Relaxed crystal structures

GeF2 (Pnma), relaxed in r2SCAN+D4:
{"group": "Pnma", "cell": {"a": 8.338, "b": 5.242, "c": 4.329}, "sites": [["Ge", "4c", 0.1122, 0.25, 0.2576], ["F", "4a", 0, 0, 0], ["F", "4c", 0.2761, 0.25, 0.9828]]}

Ge16PF31 (P1), relaxed in r2SCAN+D4:
{"group": "P1", "cell": {"a": 8.142, "b": 10.249, "c": 9.202, "alpha": 90.92, "beta": 92.27, "gamma": 88.69}, "sites": [["P", "1a", 0.3247, 0.1417, 0.093], ["Ge", "1a", 0.1074, 0.1197, 0.2678], ["Ge", "1a", 0.1142, 0.6279, 0.243], ["Ge", "1a", 0.1282, 0.1319, 0.7458], ["Ge", "1a", 0.1264, 0.6253, 0.7452], ["Ge", "1a", 0.3796, 0.3784, 0.4946], ["Ge", "1a", 0.3778, 0.8655, 0.5066], ["Ge", "1a", 0.3855, 0.3601, 0.9884], ["Ge", "1a", 0.3911, 0.8933, 0.9864], ["Ge", "1a", 0.8786, 0.3735, 0.0043], ["Ge", "1a", 0.8733, 0.8711, 0.0114], ["Ge", "1a", 0.8798, 0.3769, 0.5014], ["Ge", "1a", 0.8829, 0.8735, 0.5081], ["Ge", "1a", 0.602, 0.1187, 0.2648], ["Ge", "1a", 0.608, 0.6187, 0.2539], ["Ge", "1a", 0.6364, 0.1222, 0.7422], ["Ge", "1a", 0.6231, 0.6295, 0.7557], ["F", "1a", 0.0344, 0.4904, 0.0951], ["F", "1a", 0.0232, 0.9796, 0.1134], ["F", "1a", 0.0336, 0.4932, 0.5959], ["F", "1a", 0.0336, 0.9888, 0.6004], ["F", "1a", 0.4859, -0.0085, 0.3564], ["F", "1a", 0.4697, 0.4912, 0.3352], ["F", "1a", 0.4897, 0.005, 0.8349], ["F", "1a", 0.467, 0.5233, 0.8225], ["F", "1a", 0.9673, 0.2382, 0.1602], ["F", "1a", 0.936, 0.7363, 0.1668], ["F", "1a", 0.965, 0.2435, 0.6569], ["F", "1a", 0.964, 0.7433, 0.6631], ["F", "1a", 0.5258, 0.2465, 0.4151], ["F", "1a", 0.5151, 0.7389, 0.4146], ["F", "1a", 0.555, 0.2739, 0.8858], ["F", "1a", 0.5389, 0.7638, 0.9146], ["F", "1a", 0.2484, 0.684, 0.1073], ["F", "1a", 0.2729, 0.1652, 0.6064], ["F", "1a", 0.2663, 0.6691, 0.6038], ["F", "1a", 0.2197, 0.3353, 0.3603], ["F", "1a", 0.2178, 0.8434, 0.3661], ["F", "1a", 0.2323, 0.3394, 0.8383], ["F", "1a", 0.2332, 0.8529, 0.8519], ["F", "1a", 0.726, 0.4151, 0.1375], ["F", "1a", 0.7094, 0.9264, 0.1311], ["F", "1a", 0.7245, 0.4206, 0.6308], ["F", "1a", 0.7271, 0.9204, 0.6387], ["F", "1a", 0.7759, 0.0848, 0.3914], ["F", "1a", 0.7721, 0.5804, 0.3875], ["F", "1a", 0.7921, 0.0871, 0.883], ["F", "1a", 0.7768, 0.5768, 0.8953]]}

Ge16IF31 (P1), relaxed in r2SCAN+D4:
{"group": "P1", "cell": {"a": 8.465, "b": 9.959, "c": 9.969, "alpha": 89.89, "beta": 95.97, "gamma": 89.48}, "sites": [["I", "1a", 0.2243, 0.1432, 0.078], ["Ge", "1a", 0.0456, 0.1336, 0.2851], ["Ge", "1a", 0.1271, 0.6275, 0.2449], ["Ge", "1a", 0.1741, 0.1479, 0.7219], ["Ge", "1a", 0.1618, 0.6589, 0.749], ["Ge", "1a", 0.3776, 0.3712, 0.4665], ["Ge", "1a", 0.3834, 0.8689, 0.4779], ["Ge", "1a", 0.4189, 0.3932, 0.9369], ["Ge", "1a", 0.4223, 0.8535, 0.9642], ["Ge", "1a", 0.8676, 0.3779, 0.0235], ["Ge", "1a", 0.9131, 0.8732, 0.0298], ["Ge", "1a", 0.8963, 0.3781, 0.5142], ["Ge", "1a", 0.8732, 0.8712, 0.5229], ["Ge", "1a", 0.602, 0.1146, 0.2691], ["Ge", "1a", 0.5986, 0.6187, 0.2585], ["Ge", "1a", 0.65, 0.0999, 0.752], ["Ge", "1a", 0.6646, 0.609, 0.732], ["F", "1a", 0.023, 0.4955, 0.1043], ["F", "1a", -0.0954, 1.0022, 0.1766], ["F", "1a", 0.0549, 0.4923, 0.5615], ["F", "1a", 0.0324, 0.9863, 0.5718], ["F", "1a", 0.5005, -0.0426, 0.3162], ["F", "1a", 0.4782, 0.4685, 0.2973], ["F", "1a", 0.5108, -0.0321, 0.8173], ["F", "1a", 0.54, 0.4622, 0.7886], ["F", "1a", 0.9046, 0.2675, 0.202], ["F", "1a", 0.9488, 0.7407, 0.1849], ["F", "1a", 0.9888, 0.2504, 0.6735], ["F", "1a", 0.9699, 0.7481, 0.6766], ["F", "1a", 0.4859, 0.215, 0.4024], ["F", "1a", 0.4787, 0.7111, 0.4184], ["F", "1a", 0.5415, 0.2424, 0.9272], ["F", "1a", 0.4875, 0.7005, 0.8841], ["F", "1a", 0.2374, 0.6879, 0.1122], ["F", "1a", 0.2565, 0.1949, 0.5645], ["F", "1a", 0.2603, 0.7068, 0.6019], ["F", "1a", 0.2081, 0.3466, 0.3452], ["F", "1a", 0.2125, 0.8515, 0.354], ["F", "1a", 0.274, 0.3291, 0.7912], ["F", "1a", 0.2287, 0.8338, 0.8308], ["F", "1a", 0.7097, 0.456, 0.1089], ["F", "1a", 0.7048, 0.8496, 0.0421], ["F", "1a", 0.7774, 0.4481, 0.6488], ["F", "1a", 0.7495, 0.9373, 0.6583], ["F", "1a", 0.7573, 0.0821, 0.4092], ["F", "1a", 0.7563, 0.5688, 0.3875], ["F", "1a", 0.7994, 0.0714, 0.8903], ["F", "1a", 0.8055, 0.5895, 0.8796]]}

Ge16HF31 (P1), relaxed in r2SCAN+D4:
{"group": "P1", "cell": {"a": 8.103, "b": 10.282, "c": 8.953, "alpha": 89.98, "beta": 90.06, "gamma": 89.74}, "sites": [["H", "1a", 0.9796, 0.2444, 0.1495], ["Ge", "1a", 0.1101, 0.1364, 0.2442], ["Ge", "1a", 0.1234, 0.6271, 0.2495], ["Ge", "1a", 0.1201, 0.1243, 0.7471], ["Ge", "1a", 0.1194, 0.625, 0.7485], ["Ge", "1a", 0.3798, 0.3757, 0.4973], ["Ge", "1a", 0.3813, 0.8742, 0.4962], ["Ge", "1a", 0.384, 0.3773, 0.9976], ["Ge", "1a", 0.3794, 0.8759, 0.9975], ["Ge", "1a", 0.8921, 0.3629, 0.0157], ["Ge", "1a", 0.8792, 0.8763, 0.0019], ["Ge", "1a", 0.8814, 0.3743, 0.5023], ["Ge", "1a", 0.8816, 0.8751, 0.5016], ["Ge", "1a", 0.6163, 0.1251, 0.2514], ["Ge", "1a", 0.6238, 0.6228, 0.2524], ["Ge", "1a", 0.6195, 0.1259, 0.7522], ["Ge", "1a", 0.6216, 0.625, 0.7533], ["F", "1a", 0.0398, 0.4873, 0.0992], ["F", "1a", 0.0255, 0.9969, 0.0939], ["F", "1a", 0.0325, 0.4896, 0.5959], ["F", "1a", 0.0344, 0.9908, 0.5951], ["F", "1a", 0.4675, 0.0084, 0.3442], ["F", "1a", 0.4706, 0.5083, 0.3465], ["F", "1a", 0.4663, 0.0102, 0.8436], ["F", "1a", 0.4649, 0.5095, 0.8428], ["F", "1a", 0.9702, 0.7416, 0.1548], ["F", "1a", 0.9648, 0.2404, 0.657], ["F", "1a", 0.9655, 0.7409, 0.6555], ["F", "1a", 0.5307, 0.2574, 0.4045], ["F", "1a", 0.5342, 0.7583, 0.4021], ["F", "1a", 0.5354, 0.2598, 0.9047], ["F", "1a", 0.5332, 0.7599, 0.9067], ["F", "1a", 0.2752, 0.1668, 0.1097], ["F", "1a", 0.2787, 0.6645, 0.109], ["F", "1a", 0.2739, 0.1654, 0.607], ["F", "1a", 0.2736, 0.6637, 0.6075], ["F", "1a", 0.224, 0.34, 0.3557], ["F", "1a", 0.2251, 0.8359, 0.3569], ["F", "1a", 0.2252, 0.3366, 0.8617], ["F", "1a", 0.2244, 0.8359, 0.8574], ["F", "1a", 0.7346, 0.4064, 0.1533], ["F", "1a", 0.7218, 0.9122, 0.1411], ["F", "1a", 0.7229, 0.4137, 0.6387], ["F", "1a", 0.7249, 0.9155, 0.6398], ["F", "1a", 0.7758, 0.0871, 0.3885], ["F", "1a", 0.779, 0.5864, 0.3939], ["F", "1a", 0.775, 0.0851, 0.8926], ["F", "1a", 0.7743, 0.5837, 0.8928]]}

CuGe16F31 (P1), relaxed in r2SCAN+D4:
{"group": "P1", "cell": {"a": 8.131, "b": 10.195, "c": 9.215, "alpha": 89.25, "beta": 89.25, "gamma": 90.15}, "sites": [["Cu", "1a", 0.1024, 1.0286, -0.0262], ["Ge", "1a", 0.1097, 0.0983, 0.222], ["Ge", "1a", 0.1284, 0.6225, 0.241], ["Ge", "1a", 0.114, 0.1191, 0.7341], ["Ge", "1a", 0.1202, 0.6187, 0.7359], ["Ge", "1a", 0.3756, 0.3768, 0.4948], ["Ge", "1a", 0.385, 0.8719, 0.488], ["Ge", "1a", 0.3719, 0.3698, 1.0006], ["Ge", "1a", 0.3663, 0.8671, 0.9904], ["Ge", "1a", 0.8789, 0.3729, 0.0107], ["Ge", "1a", 0.8845, 0.8769, 0.0083], ["Ge", "1a", 0.8682, 0.3848, 0.4915], ["Ge", "1a", 0.8779, 0.8753, 0.5053], ["Ge", "1a", 0.6246, 0.1286, 0.2584], ["Ge", "1a", 0.6296, 0.6248, 0.2521], ["Ge", "1a", 0.6131, 0.1284, 0.7565], ["Ge", "1a", 0.6173, 0.627, 0.7606], ["F", "1a", 0.0315, 0.4967, 0.0853], ["F", "1a", 0.0263, 0.4946, 0.5764], ["F", "1a", 0.0385, 0.9973, 0.5901], ["F", "1a", 0.4681, 0.0042, 0.3332], ["F", "1a", 0.4721, 0.5111, 0.3356], ["F", "1a", 0.4593, 0.0062, 0.8355], ["F", "1a", 0.4576, 0.5102, 0.834], ["F", "1a", 0.9676, 0.2447, 0.1656], ["F", "1a", 0.9784, 0.7473, 0.1697], ["F", "1a", 0.9692, 0.2379, 0.6694], ["F", "1a", 0.9705, 0.7454, 0.6574], ["F", "1a", 0.5287, 0.2568, 0.4109], ["F", "1a", 0.5479, 0.7578, 0.4104], ["F", "1a", 0.5298, 0.2568, 0.9131], ["F", "1a", 0.5348, 0.7557, 0.921], ["F", "1a", 0.2876, 0.1772, 0.1148], ["F", "1a", 0.2786, 0.6711, 0.0984], ["F", "1a", 0.2762, 0.1665, 0.6124], ["F", "1a", 0.2733, 0.6614, 0.5974], ["F", "1a", 0.2234, 0.3383, 0.3638], ["F", "1a", 0.2385, 0.8234, 0.3502], ["F", "1a", 0.2204, 0.3233, 0.8671], ["F", "1a", 0.2361, 0.8129, 0.8413], ["F", "1a", 0.7272, 0.4196, 0.1497], ["F", "1a", 0.7467, 0.9296, 0.1548], ["F", "1a", 0.7211, 0.4218, 0.6348], ["F", "1a", 0.7285, 0.9185, 0.6427], ["F", "1a", 0.7693, 0.0826, 0.4], ["F", "1a", 0.782, 0.5755, 0.3914], ["F", "1a", 0.7636, 0.0801, 0.8909], ["F", "1a", 0.7662, 0.572, 0.8937]]}

RhGe16F31 (P1), relaxed in r2SCAN+D4:
{"group": "P1", "cell": {"a": 8.108, "b": 10.626, "c": 9.073, "alpha": 89.82, "beta": 87.81, "gamma": 90.75}, "sites": [["Rh", "1a", 0.153, -0.0026, 0.9406], ["Ge", "1a", 0.1221, 0.0982, 0.1701], ["Ge", "1a", 0.1049, 0.6155, 0.2514], ["Ge", "1a", 0.0932, 0.1395, 0.7492], ["Ge", "1a", 0.1534, 0.6264, 0.7361], ["Ge", "1a", 0.371, 0.3696, 0.5062], ["Ge", "1a", 0.3773, 0.8424, 0.4925], ["Ge", "1a", 0.3761, 0.3692, 1.0187], ["Ge", "1a", 0.3179, 0.8303, 1.0178], ["Ge", "1a", 0.8838, 0.3753, 0.0058], ["Ge", "1a", 0.8844, 0.9104, -0.0291], ["Ge", "1a", 0.8735, 0.3996, 0.4938], ["Ge", "1a", 0.859, 0.9242, 0.4864], ["Ge", "1a", 0.6198, 0.1277, 0.2551], ["Ge", "1a", 0.6311, 0.6108, 0.2488], ["Ge", "1a", 0.597, 0.1367, 0.762], ["Ge", "1a", 0.6524, 0.6136, 0.7467], ["F", "1a", 0.038, 0.4908, 0.0922], ["F", "1a", 0.0208, 0.5111, 0.5767], ["F", "1a", 0.0075, 1.0357, 0.594], ["F", "1a", 0.4779, 0.0054, 0.3235], ["F", "1a", 0.4763, 0.5048, 0.346], ["F", "1a", 0.4458, 0.0311, 0.8509], ["F", "1a", 0.4851, 0.5191, 0.8292], ["F", "1a", 0.9806, 0.2443, 0.1406], ["F", "1a", 0.9663, 0.7256, 0.1749], ["F", "1a", 0.9664, 0.2642, 0.6917], ["F", "1a", 1.0399, 0.7629, 0.6814], ["F", "1a", 0.5149, 0.2527, 0.4103], ["F", "1a", 0.5553, 0.7521, 0.4045], ["F", "1a", 0.5417, 0.2694, 0.9209], ["F", "1a", 0.5203, 0.8286, 1.0749], ["F", "1a", 0.318, 0.2072, 0.1278], ["F", "1a", 0.2742, 0.6669, 0.0937], ["F", "1a", 0.2626, 0.1782, 0.6251], ["F", "1a", 0.3017, 0.6579, 0.5737], ["F", "1a", 0.2102, 0.3428, 0.3807], ["F", "1a", 0.248, 0.8087, 0.3364], ["F", "1a", 0.2276, 0.3255, 0.8813], ["F", "1a", 0.3629, 0.7599, 0.839], ["F", "1a", 0.7353, 0.412, 0.1578], ["F", "1a", 0.8164, 0.9715, 0.1549], ["F", "1a", 0.7198, 0.4419, 0.6455], ["F", "1a", 0.7095, 0.93, 0.6379], ["F", "1a", 0.7648, 0.0845, 0.4161], ["F", "1a", 0.7876, 0.568, 0.3927], ["F", "1a", 0.7576, 0.0859, 0.8908], ["F", "1a", 0.7887, 0.5769, 0.8955]]}

GaGe11F24 (P1), relaxed in r2SCAN+D4:
{"group": "P1", "cell": {"a": 8.221, "b": 10.535, "c": 13.246, "alpha": 89.91, "beta": 89.11, "gamma": 89.95}, "sites": [["Ga", "1a", 0.1087, 0.1424, 0.0066], ["Ga", "1a", 0.1377, 0.6274, 0.5135], ["Ge", "1a", 0.117, 0.127, 0.4924], ["Ge", "1a", 0.0981, 0.1155, 0.8254], ["Ge", "1a", 0.1251, 0.6323, 0.1726], ["Ge", "1a", 0.0968, 0.6262, 0.8307], ["Ge", "1a", 0.3553, 0.3631, 0.3327], ["Ge", "1a", 0.3905, 0.3753, 0.6625], ["Ge", "1a", 0.4114, 0.3648, 1.0173], ["Ge", "1a", 0.3634, 0.8485, 0.3469], ["Ge", "1a", 0.3956, 0.8779, 0.6656], ["Ge", "1a", 0.3942, 0.8771, 1.0138], ["Ge", "1a", 0.8751, 0.4042, -0.0136], ["Ge", "1a", 0.8794, 0.3739, 0.3293], ["Ge", "1a", 0.8723, 0.3981, 0.6534], ["Ge", "1a", 0.8852, 0.8597, 0.0034], ["Ge", "1a", 0.8776, 0.8786, 0.3377], ["Ge", "1a", 0.8701, 0.8682, 0.6611], ["Ge", "1a", 0.6201, 0.1247, 0.1751], ["Ge", "1a", 0.6381, 0.1062, 0.4925], ["Ge", "1a", 0.6204, 0.1207, 0.8329], ["Ge", "1a", 0.6127, 0.6312, 0.1751], ["Ge", "1a", 0.6399, 0.5982, 0.4874], ["Ge", "1a", 0.5842, 0.6195, 0.8344], ["F", "1a", 0.0065, 0.507, 0.0638], ["F", "1a", 0.0272, 0.481, 0.3811], ["F", "1a", 0.0283, 0.4922, 0.7363], ["F", "1a", 0.0068, 1, 0.065], ["F", "1a", 0.0305, 0.9982, 0.3939], ["F", "1a", 0.0358, 0.9802, 0.7541], ["F", "1a", 0.486, 0.0095, 0.2338], ["F", "1a", 0.4737, 0.0127, 0.5633], ["F", "1a", 0.5042, 0.0052, 0.9159], ["F", "1a", 0.4591, 0.5206, 0.229], ["F", "1a", 0.4749, 0.5063, 0.5581], ["F", "1a", 0.4501, 0.4977, 0.9117], ["F", "1a", 0.9718, 0.2513, 0.071], ["F", "1a", 0.9625, 0.2426, 0.4383], ["F", "1a", 0.9784, 0.2255, 0.7608], ["F", "1a", 0.9751, 0.756, 0.1113], ["F", "1a", 0.9505, 0.7599, 0.4319], ["F", "1a", 0.9502, 0.7331, 0.7577], ["F", "1a", 0.5197, 0.263, 0.2694], ["F", "1a", 0.5451, 0.2686, 0.6102], ["F", "1a", 0.5433, 0.2593, 0.9322], ["F", "1a", 0.5413, 0.7562, 0.2817], ["F", "1a", 0.5421, 0.7689, 0.6039], ["F", "1a", 0.4953, 0.7518, 0.9219], ["F", "1a", 0.2994, 0.1224, 0.0648], ["F", "1a", 0.2657, 0.1721, 0.3945], ["F", "1a", 0.2794, 0.1418, 0.7579], ["F", "1a", 0.2686, 0.6609, 0.0702], ["F", "1a", 0.2972, 0.682, 0.3987], ["F", "1a", 0.2631, 0.6661, 0.7466], ["F", "1a", 0.2158, 0.3383, 0.2328], ["F", "1a", 0.2392, 0.3262, 0.5724], ["F", "1a", 0.2227, 0.3123, 0.9448], ["F", "1a", 0.2311, 0.8158, 0.2374], ["F", "1a", 0.2345, 0.8444, 0.5766], ["F", "1a", 0.2214, 0.8876, 0.9288], ["F", "1a", 0.7139, 0.4145, 0.0807], ["F", "1a", 0.7253, 0.4272, 0.4379], ["F", "1a", 0.7268, 0.411, 0.756], ["F", "1a", 0.719, 0.8996, 0.0865], ["F", "1a", 0.7194, 0.9305, 0.4379], ["F", "1a", 0.7222, 0.9038, 0.7578], ["F", "1a", 0.7734, 0.0998, 0.2704], ["F", "1a", 0.7814, 0.0744, 0.5955], ["F", "1a", 0.8009, 0.0957, 0.9104], ["F", "1a", 0.7676, 0.5782, 0.2639], ["F", "1a", 0.7765, 0.5715, 0.601], ["F", "1a", 0.748, 0.6014, 0.9258]]}

CdGe15F32 (P1), relaxed in r2SCAN+D4:
{"group": "P1", "cell": {"a": 8.065, "b": 10.231, "c": 9.227, "alpha": 89.25, "beta": 90.09, "gamma": 90.06}, "sites": [["Cd", "1a", 0.1242, 0.11, 0.2652], ["Ge", "1a", 0.1097, 0.6141, 0.2373], ["Ge", "1a", 0.1253, 0.1283, 0.7575], ["Ge", "1a", 0.1202, 0.6224, 0.7364], ["Ge", "1a", 0.3599, 0.3522, 0.5095], ["Ge", "1a", 0.3969, 0.8864, 0.4947], ["Ge", "1a", 0.3674, 0.3373, 1.0215], ["Ge", "1a", 0.3783, 0.8805, 0.9927], ["Ge", "1a", 0.8729, 0.3727, 0.0033], ["Ge", "1a", 0.8847, 0.8682, 0.0042], ["Ge", "1a", 0.8437, 0.3954, 0.4953], ["Ge", "1a", 0.8918, 0.8633, 0.5193], ["Ge", "1a", 0.6711, 0.1056, 0.2366], ["Ge", "1a", 0.5966, 0.6101, 0.2421], ["Ge", "1a", 0.6327, 0.1302, 0.7594], ["Ge", "1a", 0.6076, 0.6315, 0.757], ["F", "1a", 0.0378, 0.4993, 0.083], ["F", "1a", 0.0415, 0.9764, 0.0863], ["F", "1a", -0.0017, 0.5126, 0.5808], ["F", "1a", 0.0472, 0.9858, 0.5774], ["F", "1a", 0.553, 0.001, 0.3697], ["F", "1a", 0.4409, 0.498, 0.3159], ["F", "1a", 0.4747, 0.0086, 0.8343], ["F", "1a", 0.454, 0.5216, 0.8332], ["F", "1a", 0.9639, 0.2512, 0.1386], ["F", "1a", 0.9492, 0.7375, 0.1638], ["F", "1a", 0.9822, 0.2412, 0.6691], ["F", "1a", 0.9549, 0.7538, 0.6911], ["F", "1a", 0.5272, 0.2597, 0.4305], ["F", "1a", 0.4848, 0.7504, 0.388], ["F", "1a", 0.5431, 0.2546, 0.9188], ["F", "1a", 0.5384, 0.7644, 0.9241], ["F", "1a", 0.3177, 0.1683, 0.1029], ["F", "1a", 0.2661, 0.6797, 0.1162], ["F", "1a", 0.2905, 0.1696, 0.6172], ["F", "1a", 0.2404, 0.6871, 0.586], ["F", "1a", 0.2087, 0.2914, 0.3709], ["F", "1a", 0.2414, 0.924, 0.3466], ["F", "1a", 0.2219, 0.3025, 0.8674], ["F", "1a", 0.2309, 0.8265, 0.8566], ["F", "1a", 0.7249, 0.4214, 0.1456], ["F", "1a", 0.7278, 0.9305, 0.1457], ["F", "1a", 0.7016, 0.4228, 0.6433], ["F", "1a", 0.7344, 0.9337, 0.6366], ["F", "1a", 0.8603, 0.0802, 0.3515], ["F", "1a", 0.7415, 0.5662, 0.3991], ["F", "1a", 0.7842, 0.0805, 0.8975], ["F", "1a", 0.7672, 0.5862, 0.888]]}

AuGe16F31 (P1), relaxed in r2SCAN+D4:
{"group": "P1", "cell": {"a": 8.118, "b": 9.21, "c": 10.341, "alpha": 89.04, "beta": 88.53, "gamma": 89.66}, "sites": [["Au", "1a", 0.0914, 1.0553, -0.0215], ["Ge", "1a", 0.1253, 0.1142, 0.2163], ["Ge", "1a", 0.1329, 0.626, 0.2428], ["Ge", "1a", 0.0885, 0.1079, 0.7182], ["Ge", "1a", 0.1067, 0.611, 0.7274], ["Ge", "1a", 0.3677, 0.3648, 0.4974], ["Ge", "1a", 0.3613, 0.8581, 0.4936], ["Ge", "1a", 0.3959, 0.3874, 0.9835], ["Ge", "1a", 0.3775, 0.8685, 0.9778], ["Ge", "1a", 0.8962, 0.367, 0.0195], ["Ge", "1a", 0.8838, 0.8602, 0.0122], ["Ge", "1a", 0.8658, 0.3848, 0.4915], ["Ge", "1a", 0.8499, 0.8852, 0.49], ["Ge", "1a", 0.6061, 0.1318, 0.2616], ["Ge", "1a", 0.6258, 0.6171, 0.2467], ["Ge", "1a", 0.6013, 0.1309, 0.7595], ["Ge", "1a", 0.6226, 0.6312, 0.7578], ["F", "1a", 0.0328, 0.52, 0.0445], ["F", "1a", 0.0119, 0.5263, 0.549], ["F", "1a", 0.0048, 1.0299, 0.5566], ["F", "1a", 0.4705, -0.0201, 0.2939], ["F", "1a", 0.4814, 0.4775, 0.306], ["F", "1a", 0.4472, -0.0167, 0.8035], ["F", "1a", 0.4705, 0.4808, 0.8058], ["F", "1a", 0.9831, 0.2841, 0.1902], ["F", "1a", 0.9872, 0.7751, 0.1873], ["F", "1a", 0.9592, 0.2653, 0.6935], ["F", "1a", 0.9751, 0.7669, 0.6971], ["F", "1a", 0.51, 0.2147, 0.4358], ["F", "1a", 0.5243, 0.7322, 0.4433], ["F", "1a", 0.5362, 0.2285, 0.9375], ["F", "1a", 0.5474, 0.7293, 0.9343], ["F", "1a", 0.3086, 0.2159, 0.1553], ["F", "1a", 0.2944, 0.6934, 0.13], ["F", "1a", 0.2636, 0.1898, 0.6278], ["F", "1a", 0.2733, 0.6903, 0.6121], ["F", "1a", 0.2063, 0.3111, 0.3942], ["F", "1a", 0.217, 0.7845, 0.3695], ["F", "1a", 0.2321, 0.3034, 0.8946], ["F", "1a", 0.2424, 0.767, 0.8735], ["F", "1a", 0.7284, 0.455, 0.1242], ["F", "1a", 0.7396, 0.954, 0.1198], ["F", "1a", 0.7054, 0.4501, 0.6029], ["F", "1a", 0.6937, 0.9447, 0.6052], ["F", "1a", 0.7724, 0.0456, 0.3742], ["F", "1a", 0.7868, 0.5524, 0.3635], ["F", "1a", 0.7562, 0.0346, 0.8509], ["F", "1a", 0.7806, 0.5427, 0.8525]]}

AuGe16F31 (Pm), relaxed in r2SCAN+rVV10:
{"group": "Pm", "cell": {"a": 8.357, "b": 10.444, "c": 8.616, "beta": 90.86}, "sites": [["Au", "1a", 0.3251, 0, 0.0866], ["Ge", "1a", 0.0954, 0, 0.2603], ["Ge", "1a", 0.1149, 0, 0.7591], ["Ge", "1b", 0.1094, 0.5, 0.2538], ["Ge", "1b", 0.1162, 0.5, 0.7538], ["Ge", "1a", 0.6135, 0, 0.2539], ["Ge", "1a", 0.6213, 0, 0.7342], ["Ge", "1b", 0.6049, 0.5, 0.2378], ["Ge", "1b", 0.6143, 0.5, 0.7435], ["Ge", "2c", 0.3875, 0.2465, -0.0024], ["Ge", "2c", 0.3878, 0.2526, 0.5039], ["Ge", "2c", 0.8787, 0.252, 0.9945], ["Ge", "2c", 0.8889, 0.2489, 0.4952], ["F", "2c", 0.9755, 0.1243, 0.1353], ["F", "2c", -0.0014, 0.374, 0.1231], ["F", "2c", 0.0038, 0.1255, 0.6271], ["F", "2c", -0.0011, 0.3755, 0.6258], ["F", "2c", 0.5115, 0.1262, 0.383], ["F", "2c", 0.4953, 0.375, 0.372], ["F", "2c", 0.5135, 0.1292, 0.8628], ["F", "2c", 0.5002, 0.3761, 0.8662], ["F", "1a", 0.279, 0, 0.6243], ["F", "1b", 0.272, 0.5, 0.1179], ["F", "1b", 0.2745, 0.5, 0.6118], ["F", "1a", 0.7798, 0, 0.3945], ["F", "1a", 0.7837, 0, 0.876], ["F", "1b", 0.7729, 0.5, 0.3733], ["F", "1b", 0.7765, 0.5, 0.8877], ["F", "2c", 0.2259, 0.2433, 0.3615], ["F", "2c", 0.2253, 0.2497, 0.8557], ["F", "2c", 0.7136, 0.26, 0.1281], ["F", "2c", 0.7262, 0.2471, 0.6316]]}

AuGe16F31 (P1), relaxed in r2SCAN+D4:
{"group": "P1", "cell": {"a": 8.123, "b": 11.253, "c": 9.206, "alpha": 66.88, "beta": 90.72, "gamma": 89.09}, "sites": [["Au", "1a", 0.3405, 0.1072, 0.0148], ["Ge", "1a", 0.1357, 0.1433, 0.193], ["Ge", "1a", 0.1489, 0.1491, 0.6825], ["Ge", "1a", 0.1094, 0.6195, 0.9253], ["Ge", "1a", 0.1119, 0.6245, 0.4323], ["Ge", "1a", 0.3725, 0.3455, 0.8396], ["Ge", "1a", 0.3907, 0.3744, 0.3102], ["Ge", "1a", 0.3413, 0.8481, 0.0893], ["Ge", "1a", 0.3522, 0.8584, 0.5879], ["Ge", "1a", 0.8563, 0.3933, 0.7935], ["Ge", "1a", 0.8812, 0.3779, 0.3193], ["Ge", "1a", 0.8691, 0.8907, 0.5447], ["Ge", "1a", 0.8516, 0.89, 0.0491], ["Ge", "1a", 0.6282, 0.1082, 0.1997], ["Ge", "1a", 0.6455, 0.1148, 0.6806], ["Ge", "1a", 0.6254, 0.6119, 0.9482], ["Ge", "1a", 0.6087, 0.636, 0.4509], ["F", "1a", 0.0251, 0.501, 0.8174], ["F", "1a", 0.0429, 0.4953, 0.3341], ["F", "1a", 0.0053, 0.9824, 0.1006], ["F", "1a", 0.0326, 0.9798, 0.5901], ["F", "1a", 0.4944, 0.0067, 0.3538], ["F", "1a", 0.4839, 0.0231, 0.8098], ["F", "1a", 0.4742, 0.4975, 0.0859], ["F", "1a", 0.4519, 0.5261, 0.5532], ["F", "1a", 0.9924, 0.2516, 0.0451], ["F", "1a", 0.9795, 0.2508, 0.5437], ["F", "1a", 0.9454, 0.7302, 0.8145], ["F", "1a", 0.9539, 0.7332, 0.307], ["F", "1a", 0.5515, 0.2613, 0.3019], ["F", "1a", 0.5547, 0.2862, 0.7665], ["F", "1a", 0.5255, 0.7488, 0.5654], ["F", "1a", 0.5081, 0.754, 0.0533], ["F", "1a", 0.2862, 0.178, 0.5174], ["F", "1a", 0.2532, 0.6855, 0.7522], ["F", "1a", 0.2646, 0.6855, 0.2557], ["F", "1a", 0.2444, 0.3163, 0.191], ["F", "1a", 0.228, 0.3216, 0.6821], ["F", "1a", 0.2273, 0.8276, 0.441], ["F", "1a", 0.2023, 0.8222, 0.9512], ["F", "1a", 0.7252, 0.4328, 0.9332], ["F", "1a", 0.7365, 0.4313, 0.4295], ["F", "1a", 0.7212, 0.9382, 0.6726], ["F", "1a", 0.6969, 0.9354, 0.1741], ["F", "1a", 0.801, 0.0635, 0.3635], ["F", "1a", 0.7874, 0.0692, 0.8613], ["F", "1a", 0.776, 0.5736, 0.109], ["F", "1a", 0.7612, 0.5646, 0.627]]}
